Relaxed point defects in CuBi3Cs12O11 (P1)

Each is one defect in a periodic cell, named by the atoms that it adds and removes. Nearby atoms may have rearranged, and its site needn't be the most stable one. Unless it was free, the lattice is the bulk crystal's, which may come from another functional.

O in place of one Bi atom (Bi5Cs24Cu2O23, charge -1), loosely relaxed in r2SCAN+rVV10:
54
Lattice="0.0312 8.8178 -8.7519 0.1093 8.8939 8.8276 9.4438 0.0321 -8.7488" pbc="T T T"
Cs 9.101 9.2 -13.171
Cs 7.169 6.37 -11.299
O 6.779 9.209 -11.007
Bi 7.097 11.255 -10.846
O 9.202 2.437 -10.592
O 9.15 11.212 -10.537
O 2.401 7.033 -9.008
Cs 9.137 8.633 -8.964
Cs 4.489 4.649 -8.484
Cs 5.146 8.558 -8.534
O 7.234 6.024 -8.402
O 7.377 15.282 -8.388
Cs 4.594 13.796 -7.871
O 4.279 10.859 -6.987
O 7.103 15.573 -6.958
Cs 7.273 2.428 -6.873
Cs 7.408 11.413 -6.822
Cu 2.495 10.882 -6.747
O 0.716 10.958 -6.627
O 7.631 16.888 -6.57
Bi 7.174 6.432 -6.366
O 7.454 8.477 -6.425
Cs 2.364 7.316 -6.316
O 5.113 6.475 -6.062
O 4.01 15.172 -5.333
Cs 5.21 9.226 -4.657
Cs 4.494 3.981 -4.597
Cs 0.419 4.162 -4.298
Cs 4.438 12.797 -4.322
Cs 9.283 9.454 -4.214
Cs 0.524 12.874 -4.199
O 7.137 2.932 -4.096
O 7.261 11.826 -3.996
O 0.608 6.825 -2.818
Cs 7.256 6.533 -2.396
Bi 2.606 6.696 -2.274
O 2.781 4.633 -2.175
Bi 2.647 15.523 -2.25
O 6.856 9.35 -2.108
Bi 7.243 11.379 -1.983
O 2.722 13.45 -2.017
Cs 2.638 1.98 -1.455
Cs 2.47 10.729 -1.347
O 2.443 7.116 -0.262
Cs 9.376 8.772 -0.076
Cs 0.484 4.555 0.017
Cs 0.441 13.529 0.096
Cs 5.177 8.582 0.357
O 4.389 10.981 1.868
Cu 2.595 11.041 2.065
O 0.823 11.211 2.135
Cs 1.793 7.286 2.495
Cs 5.159 8.781 4.003
O 0.609 6.846 5.972

O in place of one Bi atom (Bi5Cs24Cu2O23, charge -3), loosely relaxed in r2SCAN+rVV10:
54
Lattice="0.0312 8.8178 -8.7519 0.1093 8.8939 8.8276 9.4438 0.0321 -8.7488" pbc="T T T"
O 7.288 8.433 -14.979
Cs 9.11 9.157 -12.828
Cs 6.903 6.303 -11.048
O 6.701 9.229 -10.825
Bi 7.011 11.266 -10.65
O 8.989 2.421 -10.463
O 9.05 11.195 -10.395
O 2.212 7.913 -9.115
Cs 8.998 8.428 -8.748
Cs 5.02 8.511 -8.404
O 7.085 15.074 -8.334
Cs 4.48 4.714 -8.22
O 7.236 5.97 -8.173
O 4.132 11.001 -7.115
Cs 7.608 11.366 -6.854
Cs 7.202 2.551 -6.703
Cu 2.383 10.863 -6.713
Cs 2.062 7.276 -6.479
O 0.621 10.743 -6.458
O 7.268 8.537 -6.318
Bi 7.151 15.284 -6.279
Bi 7.148 6.453 -6.116
O 5.105 15.369 -5.969
O 4.752 6.654 -5.941
O 9.374 6.341 -5.629
Cs 4.976 9.209 -4.686
Cs 4.517 12.834 -4.666
Cs 4.974 0.268 -4.478
Cs 4.434 4.221 -4.509
Cs 0.433 12.662 -4.315
Cs 9.163 9.136 -4.231
Cs 0.382 3.962 -4.065
O 7.167 11.69 -4.029
O 6.981 2.921 -3.909
O 0.371 6.626 -2.525
Cs 2.068 15.286 -2.364
Cs 7 6.413 -2.298
Bi 2.418 6.775 -2.309
O 6.828 9.183 -2.151
O 4.495 14.062 -2.162
O 2.809 4.749 -2.112
Bi 7.051 11.255 -2.008
O 3.557 12.897 -1.984
Cs 2.441 1.783 -1.297
Cs 2.174 10.882 -0.785
O 2.497 7.303 -0.306
Cs 0.392 4.641 0.2
Cs 9.092 8.916 0.169
Cs 4.409 4.725 0.37
Cs 5.111 8.724 0.361
O 4.411 10.974 2.172
Cu 2.634 10.894 2.436
Cs 2.307 7.471 2.46
O 0.866 10.769 2.489

Cs in place of one O atom (Bi6Cs25Cu2O21, charge +1), relaxed in r2SCAN+rVV10:
54
Lattice="0.0312 8.8178 -8.7519 0.1093 8.8939 8.8276 9.4438 0.0321 -8.7488" pbc="T T T"
Cs 9.458 8.934 -17.367
Cs 9.112 9.163 -13.001
Cs 7.149 6.431 -10.914
O 6.888 9.372 -10.798
Bi 7.207 11.419 -10.788
O 9.215 2.337 -10.672
O 9.285 11.43 -10.642
Cs 9.338 8.86 -8.765
O 7.332 14.906 -8.597
Cs 5.151 8.644 -8.468
Cs 4.534 4.689 -8.394
O 7.252 5.794 -8.084
Cs 7.22 2.512 -6.876
O 4.388 11.026 -6.908
Cs 7.29 11.391 -6.833
Cu 2.61 10.863 -6.743
O 0.843 10.724 -6.593
Bi 7.266 15.31 -6.555
O 7.369 8.541 -6.509
O 7.499 17.351 -6.529
Cs 2.381 7.256 -6.278
Bi 7.171 6.524 -6.157
O 5.21 15.354 -6.243
O 5.103 6.523 -5.871
Cs 4.372 3.947 -4.707
Cs 5.129 9.341 -4.654
Cs 0.411 12.719 -4.681
Cs 5.21 0.265 -4.616
Cs 4.637 13.087 -4.561
Cs 9.342 9.417 -4.453
Cs 0.298 4.129 -4.233
O 7.045 2.948 -4.073
O 7.135 11.697 -3.982
O 2.314 13.871 -2.784
O 0.385 6.671 -2.648
Cs 5.885 6.43 -2.442
O 2.874 4.809 -2.327
O 7.069 9.026 -2.302
Cs 9.252 6.451 -2.193
Bi 2.377 6.827 -2.231
Bi 3.201 15.707 -2.167
Bi 7.259 11.077 -2.018
Cs 2.542 11.15 -1.865
Cs 2.578 2.019 -1.742
O 2.365 6.991 -0.171
O 2.439 15.648 -0.172
Cs 0.42 4.55 -0.021
Cs 4.425 4.644 0.329
Cs 5.079 8.737 0.256
Cs 0.631 13.203 0.46
O 4.394 10.931 1.903
Cu 2.605 10.887 2.04
O 0.826 10.969 2.148
Cs 2.462 7.242 2.548

Cu in place of one O atom (Bi6Cs24Cu3O21, charge +1), relaxed in r2SCAN+rVV10:
54
Lattice="0.0312 8.8178 -8.7519 0.1093 8.8939 8.8276 9.4438 0.0321 -8.7488" pbc="T T T"
Cs 9.158 9.287 -13.034
Cs 7.196 6.336 -11.244
O 6.84 9.176 -10.95
O 9.201 2.393 -10.674
Bi 7.075 11.222 -10.713
O 9.137 11.245 -10.48
O 2.386 6.989 -9.032
Cs 9.176 8.612 -8.877
Cs 5.187 8.246 -8.74
Cs 4.458 4.552 -8.484
O 7.169 6.022 -8.385
O 7.283 14.902 -8.327
Cu 4.514 10.845 -7.159
Cs 7.227 2.55 -6.805
Cu 2.323 10.972 -6.791
Cs 7.632 11.347 -6.804
O 0.615 11.117 -6.571
Bi 7.141 6.453 -6.355
O 7.348 8.504 -6.439
O 7.452 17.356 -6.379
Cs 2.395 7.349 -6.331
Bi 7.191 15.317 -6.303
O 5.08 6.501 -6.078
O 5.113 15.368 -6.067
Cs 5.066 0.354 -4.64
Cs 4.443 4.111 -4.601
Cs 4.526 13.017 -4.487
Cs 5.27 9.129 -4.443
Cs 0.41 4.059 -4.295
Cs 9.277 9.27 -4.23
Cs 0.381 12.919 -4.143
O 7.086 11.756 -3.992
O 6.993 2.946 -3.95
O 0.487 6.749 -2.777
Cs 7.233 6.426 -2.347
Bi 2.498 6.728 -2.345
O 2.742 4.671 -2.229
O 2.821 13.451 -2.16
Bi 2.593 15.517 -2.242
O 6.925 9.278 -2.087
Bi 7.239 11.323 -1.975
Cs 2.507 1.937 -1.66
Cs 2.439 10.733 -1.441
O 2.454 7.134 -0.312
Cs 0.4 4.609 -0.043
Cs 9.265 8.753 -0.021
Cs 0.5 13.483 0.053
Cs 4.538 4.947 0.183
Cs 5.184 8.731 0.284
O 4.374 11.009 1.916
Cu 2.589 10.965 2.075
O 0.817 10.94 2.16
Cs 2.351 7.418 2.417
O 0.559 6.769 6.049

Cu in place of one O atom (Bi6Cs24Cu3O21, charge -1), loosely relaxed in r2SCAN+rVV10:
54
Lattice="0.0312 8.8178 -8.7519 0.1093 8.8939 8.8276 9.4438 0.0321 -8.7488" pbc="T T T"
Cs 9.081 9.024 -12.96
Cs 7.015 6.338 -11.05
O 6.78 9.174 -10.821
Bi 7.14 11.209 -10.702
O 9.152 2.463 -10.588
O 9.187 11.064 -10.422
O 2.338 6.959 -8.925
Cs 9.133 8.559 -8.754
Cs 4.425 4.744 -8.513
Cs 4.983 8.563 -8.491
O 7.269 14.868 -8.352
O 7.245 6.014 -8.26
O 4.357 11.054 -6.934
Cs 7.365 2.559 -6.799
Cu 2.58 10.821 -6.799
Cs 7.28 11.401 -6.811
O 0.809 10.624 -6.703
O 7.303 8.539 -6.374
O 7.513 17.337 -6.415
Cs 2.245 7.265 -6.291
Bi 7.253 15.294 -6.327
Bi 7.073 6.483 -6.229
O 5.206 15.391 -6.091
O 4.945 6.588 -6.047
Cs 5.145 0.345 -4.595
Cs 4.535 4.116 -4.608
Cs 5.091 9.302 -4.62
Cs 4.415 13.112 -4.511
Cs 9.257 9.529 -4.374
Cs 0.332 4.175 -4.209
Cs 0.676 12.293 -4.187
O 7.101 2.785 -3.979
O 7.078 11.92 -3.937
O 0.433 6.691 -2.57
Cs 7.233 6.473 -2.365
Bi 2.49 6.723 -2.362
O 2.798 4.672 -2.231
O 6.941 9.294 -2.21
Bi 2.27 15.492 -2.246
O 2.677 13.393 -2.11
Bi 7.193 11.333 -1.958
Cs 2.468 1.944 -1.609
Cs 2.525 10.71 -1.255
O 2.589 7.214 -0.366
Cs 0.498 4.659 0.134
Cs 9.354 8.823 0.061
Cs 0.463 13.384 0.135
Cs 5.353 8.703 0.218
Cs 4.484 4.757 0.306
O 4.376 10.986 1.901
Cu 2.598 11.179 2.127
O 0.826 11.301 2.244
Cs 2.655 7.864 2.275
Cu 0.463 6.423 4.19

Cu in place of one Bi atom (Bi5Cs24Cu3O22, charge -2), loosely relaxed in r2SCAN+rVV10:
54
Lattice="0.0312 8.8178 -8.7519 0.1093 8.8939 8.8276 9.4438 0.0321 -8.7488" pbc="T T T"
O 7.378 8.445 -15.066
Cs 9.184 9.258 -13.125
Cs 7.19 6.452 -11.355
O 6.866 9.217 -10.935
Bi 7.144 11.264 -10.759
O 9.127 2.352 -10.56
O 9.21 11.252 -10.522
O 2.404 7.065 -9.011
Cs 9.216 8.715 -8.795
Cs 4.49 4.67 -8.507
Cs 5.181 8.618 -8.517
O 7.173 6.065 -8.402
O 7.336 14.509 -8.331
O 4.331 10.884 -6.866
Cs 7.302 2.438 -6.827
Cs 7.377 11.529 -6.819
Cu 6.95 15.549 -6.767
Cu 2.545 11.006 -6.686
O 0.775 11.182 -6.655
Bi 7.126 6.428 -6.357
O 7.396 8.468 -6.401
Cs 2.366 7.347 -6.306
O 5.057 6.483 -6.077
O 4.9 15.414 -6.12
Cs 5.152 0.168 -4.769
Cs 4.444 3.991 -4.601
Cs 5.2 9.254 -4.597
Cs 4.65 13.104 -4.632
Cs 0.31 4.081 -4.313
Cs 9.234 9.313 -4.242
Cs 0.454 12.916 -4.182
O 7.092 3.022 -3.992
O 7.145 11.719 -3.949
O 0.565 6.749 -2.86
Cs 7.181 6.374 -2.264
Bi 2.544 6.636 -2.295
O 2.698 4.566 -2.201
O 2.889 13.52 -2.181
Bi 2.604 15.577 -2.224
O 6.818 9.254 -2.033
Bi 7.176 11.288 -1.934
Cs 2.519 10.825 -1.522
Cs 2.388 1.861 -1.363
O 2.351 7.069 -0.283
Cs 0.375 4.6 -0.004
Cs 9.089 8.547 0.117
Cs 0.478 13.495 0.147
Cs 4.6 4.763 0.403
Cs 5.043 8.637 0.352
O 4.327 11.071 1.802
Cu 2.542 10.985 2.041
O 0.772 11.012 2.201
Cs 2.292 7.184 2.495
O 0.575 6.781 6.027

Cu in place of one Bi atom (Bi5Cs24Cu3O22, charge -1, atomic moments summing to 1 μB), loosely relaxed in r2SCAN+rVV10:
54
Lattice="0.0312 8.8178 -8.7519 0.1093 8.8939 8.8276 9.4438 0.0321 -8.7488" pbc="T T T"
Cs 9.146 9.227 -13.148
Cs 7.22 6.444 -11.244
O 6.856 9.227 -10.901
Bi 7.146 11.275 -10.762
O 9.162 2.352 -10.594
O 9.216 11.257 -10.574
O 2.405 7.033 -9.01
Cs 9.234 8.747 -8.787
Cs 4.482 4.671 -8.513
Cs 5.156 8.64 -8.494
O 7.184 6.035 -8.371
O 7.328 14.358 -8.12
Cs 7.264 2.464 -6.835
O 4.299 10.94 -6.839
Cs 7.388 11.503 -6.817
Cu 6.838 15.568 -6.833
O 0.726 11.043 -6.678
Cu 2.506 10.962 -6.697
O 7.401 8.463 -6.415
Bi 7.122 6.426 -6.333
Cs 2.363 7.337 -6.285
O 7.422 17.259 -6.314
O 5.039 15.474 -6.18
O 5.051 6.506 -6.083
Cs 5.154 0.213 -4.716
Cs 4.46 4.029 -4.608
Cs 5.215 9.278 -4.601
Cs 4.667 13.12 -4.641
Cs 0.329 4.069 -4.307
Cs 9.221 9.29 -4.251
Cs 0.424 12.915 -4.237
O 7.07 2.952 -4.017
O 7.13 11.741 -3.941
O 0.594 6.761 -2.887
Bi 2.559 6.648 -2.277
O 2.719 4.578 -2.206
Cs 7.172 6.406 -2.158
O 2.882 13.538 -2.231
Bi 2.554 15.59 -2.231
O 6.847 9.27 -2.02
Bi 7.203 11.307 -1.926
Cs 2.5 10.843 -1.627
Cs 2.45 1.886 -1.466
O 2.339 7.038 -0.256
Cs 0.4 4.558 0.027
Cs 9.206 8.688 0.109
Cs 0.502 13.436 0.139
Cs 4.997 8.749 0.312
Cs 4.551 4.691 0.357
O 4.346 11.067 1.864
Cu 2.556 10.981 2.053
O 0.785 11.001 2.182
Cs 2.353 7.257 2.479
O 0.503 6.757 6.113

Bi in place of one O atom (Bi7Cs24Cu2O21, charge +1), relaxed in r2SCAN+rVV10:
54
Lattice="0.0312 8.8178 -8.7519 0.1093 8.8939 8.8276 9.4438 0.0321 -8.7488" pbc="T T T"
O 7.511 8.405 -15.2
Cs 9.191 9.178 -12.886
Cs 7.055 6.331 -11.288
O 6.761 9.043 -10.891
Bi 6.985 11.087 -10.675
O 9.011 11.103 -10.241
O 2.548 6.908 -9
Cs 9.218 8.413 -8.874
Cs 4.576 4.53 -8.564
O 7.141 5.989 -8.481
Cs 5.154 8.34 -8.503
O 7.266 14.821 -8.33
Cs 7.624 11.172 -6.853
Cs 7.423 2.477 -6.789
Bi 2.545 10.561 -6.628
Bi 7.258 6.279 -6.422
O 7.514 8.342 -6.444
Cs 2.355 6.789 -6.28
Bi 7.325 15.246 -6.309
O 5.14 6.4 -6.107
O 5.282 15.309 -5.953
Cs 5.136 0.256 -4.672
Cs 4.594 4.045 -4.608
Cs 5.347 8.989 -4.582
Cs 4.572 12.971 -4.433
Cs 9.334 9.025 -4.243
O 7.167 11.618 -4.065
O 7.054 2.716 -3.939
Cs 0.259 12.969 -3.754
O 0.58 6.683 -2.865
Bi 2.624 6.714 -2.496
O 0.524 15.502 -2.381
O 2.897 4.661 -2.298
Cs 7.072 6.348 -2.328
Bi 2.579 15.448 -2.202
O 6.917 9.142 -2.145
Bi 7.292 11.171 -2.051
O 2.831 13.386 -2.111
O 9.359 11.055 -1.912
Cs 2.562 1.893 -1.797
Cs 2.444 10.619 -1.466
Cs 0.283 4.738 -0.571
O 2.665 7.259 -0.505
Cs 9.335 8.56 -0.115
Cs 0.505 13.407 0.082
Cs 4.446 4.843 0.292
Cs 5.304 8.637 0.28
O 4.468 10.968 1.875
Cu 2.717 10.971 2.073
Cu 1.396 3.909 2.179
O 0.98 10.979 2.236
O 0.521 5.443 2.273
Cs 2.443 7.407 2.326
Cs 0.506 12.845 4.513

Bi in place of one O atom (Bi7Cs24Cu2O21, charge -1), loosely relaxed in r2SCAN+rVV10:
54
Lattice="0.0312 8.8178 -8.7519 0.1093 8.8939 8.8276 9.4438 0.0321 -8.7488" pbc="T T T"
O 7.502 8.375 -15.196
Cs 9.195 9.201 -12.931
Cs 7.05 6.361 -11.265
O 6.709 9.072 -10.868
Bi 6.998 11.108 -10.695
O 9.026 11.074 -10.279
O 2.544 6.863 -9.001
Cs 9.226 8.404 -8.869
Cs 9.385 17.373 -8.831
Cs 4.568 4.507 -8.519
O 7.14 5.959 -8.49
Cs 5.154 8.337 -8.45
O 7.306 14.784 -8.318
Cs 7.618 11.157 -6.855
Cs 7.448 2.473 -6.81
Bi 2.594 10.621 -6.599
O 7.567 8.31 -6.451
Bi 7.306 6.239 -6.424
Cs 2.346 6.882 -6.29
Bi 7.316 15.223 -6.299
O 5.125 6.388 -6.118
O 5.269 15.307 -5.985
Cs 5.094 0.268 -4.69
Cs 4.588 4.051 -4.632
Cs 5.362 8.946 -4.604
Cs 4.594 12.946 -4.424
Cs 9.353 9.056 -4.27
O 7.209 11.602 -4.06
O 7.063 2.706 -3.963
Cs 0.268 12.982 -3.815
O 0.544 6.699 -2.837
Bi 2.599 6.711 -2.514
O 0.553 15.542 -2.421
O 2.865 4.661 -2.286
Cs 7.115 6.375 -2.305
Bi 2.6 15.436 -2.201
O 6.886 9.144 -2.109
O 2.814 13.374 -2.113
Bi 7.294 11.163 -2.045
O 9.353 11.01 -1.906
Cs 2.572 1.871 -1.686
Cs 2.46 10.608 -1.515
Cs 0.254 4.695 -0.545
O 2.682 7.313 -0.54
Cs 0.545 13.35 0.097
Cs 4.434 4.819 0.297
Cs 5.262 8.66 0.328
O 4.522 10.969 1.923
Cu 2.719 10.99 2.077
Cu 1.401 4.011 2.169
O 0.348 5.518 2.234
O 0.943 11.05 2.183
Cs 2.395 7.367 2.324
Cs 0.551 12.81 4.511

Bi in place of one Cs atom (Bi7Cs23Cu2O22, charge +2), relaxed in r2SCAN+rVV10:
54
Lattice="0.0312 8.8178 -8.7519 0.1093 8.8939 8.8276 9.4438 0.0321 -8.7488" pbc="T T T"
O 7.553 8.441 -15.197
Cs 9.284 9.138 -12.888
Cs 7.061 6.437 -11.144
O 6.852 9.231 -10.962
Bi 7.209 11.268 -10.843
O 9.277 11.175 -10.669
O 9.014 2.429 -10.647
O 2.452 6.976 -9.052
Cs 9.193 8.697 -8.869
Cs 5.101 8.604 -8.617
Cs 4.412 4.576 -8.377
O 7.245 15.018 -8.404
O 7.154 6.253 -8.285
Cs 7.875 2.393 -6.873
O 1.363 10.89 -6.945
Cu 3.119 10.93 -6.735
O 4.956 10.985 -6.671
O 9.484 11.089 -6.56
Bi 7.275 10.966 -6.456
Cs 2.245 7.472 -6.436
Bi 7.273 15.3 -6.361
Bi 7.113 6.649 -6.282
O 7.311 8.807 -6.275
O 5.22 15.453 -6.054
O 5.082 6.577 -6
Cs 5.183 0.424 -4.738
Cs 4.387 4.019 -4.656
Cs 4.614 13.078 -4.543
Cs 4.904 9.07 -4.374
O 7.181 11.465 -4.349
Cs 0.384 4.083 -4.248
Cs 0.62 12.832 -4.214
O 7.107 2.925 -4.117
Cs 9.421 9.151 -4.069
O 0.439 6.631 -2.59
O 0.566 15.392 -2.637
Cs 7.12 6.318 -2.436
Bi 2.492 6.658 -2.326
O 2.789 4.607 -2.211
O 6.877 9.224 -2.176
Bi 7.119 11.248 -2.207
Bi 2.597 15.451 -2.246
O 2.939 13.41 -2.121
Cs 2.581 10.719 -1.374
Cs 2.323 1.933 -1.319
O 2.534 7.106 -0.306
Cs 9.192 8.512 -0.226
Cs 0.431 4.782 -0.059
Cs 0.359 13.378 0.012
Cs 4.628 4.698 0.273
Cs 5.228 8.698 0.312
O 3.6 10.776 1.846
Cu 1.853 10.904 2.082
Cs 2.502 7.426 2.396

Bi in place of one Cs atom (Bi7Cs23Cu2O22, charge +1, atomic moments summing to 0.6 μB), loosely relaxed in r2SCAN+rVV10:
54
Lattice="0.0312 8.8178 -8.7519 0.1093 8.8939 8.8276 9.4438 0.0321 -8.7488" pbc="T T T"
O 7.548 8.431 -15.19
Cs 9.282 9.124 -12.892
Cs 7.054 6.405 -11.132
O 6.869 9.217 -10.988
Bi 7.211 11.259 -10.831
O 9.286 11.169 -10.687
O 9.023 2.411 -10.623
O 2.455 6.968 -9.054
Cs 9.177 8.722 -8.819
Cs 5.146 8.638 -8.599
Cs 4.435 4.58 -8.362
O 7.256 15.012 -8.39
O 7.162 6.293 -8.285
Cs 7.889 2.384 -6.871
O 1.32 10.886 -6.949
Cu 3.075 10.936 -6.739
O 4.901 11.008 -6.7
Bi 7.271 11.051 -6.573
O 9.522 11.112 -6.598
Cs 2.271 7.493 -6.436
Bi 7.102 6.662 -6.272
O 7.295 8.811 -6.291
Bi 7.283 15.28 -6.339
O 5.061 6.577 -5.988
O 5.226 15.447 -6.045
Cs 5.194 0.425 -4.747
Cs 4.392 4.012 -4.66
Cs 4.653 13.049 -4.542
Cs 4.968 9.137 -4.4
Cs 0.313 4.05 -4.264
O 7.157 11.453 -4.333
Cs 0.618 12.822 -4.214
O 7.094 2.926 -4.108
Cs 9.34 9.195 -4.125
O 0.438 6.623 -2.587
O 0.565 15.393 -2.642
Cs 7.116 6.304 -2.432
Bi 2.492 6.65 -2.317
Bi 2.598 15.451 -2.25
O 2.8 4.602 -2.214
O 6.891 9.165 -2.141
Bi 7.103 11.216 -2.148
O 2.934 13.408 -2.116
Cs 2.598 10.713 -1.358
Cs 2.303 1.925 -1.312
O 2.536 7.088 -0.295
Cs 9.2 8.521 -0.217
Cs 0.406 4.774 -0.072
Cs 0.348 13.368 0.007
Cs 4.642 4.695 0.276
Cs 5.246 8.687 0.312
O 3.634 10.773 1.852
Cu 1.884 10.917 2.07
Cs 2.506 7.452 2.404
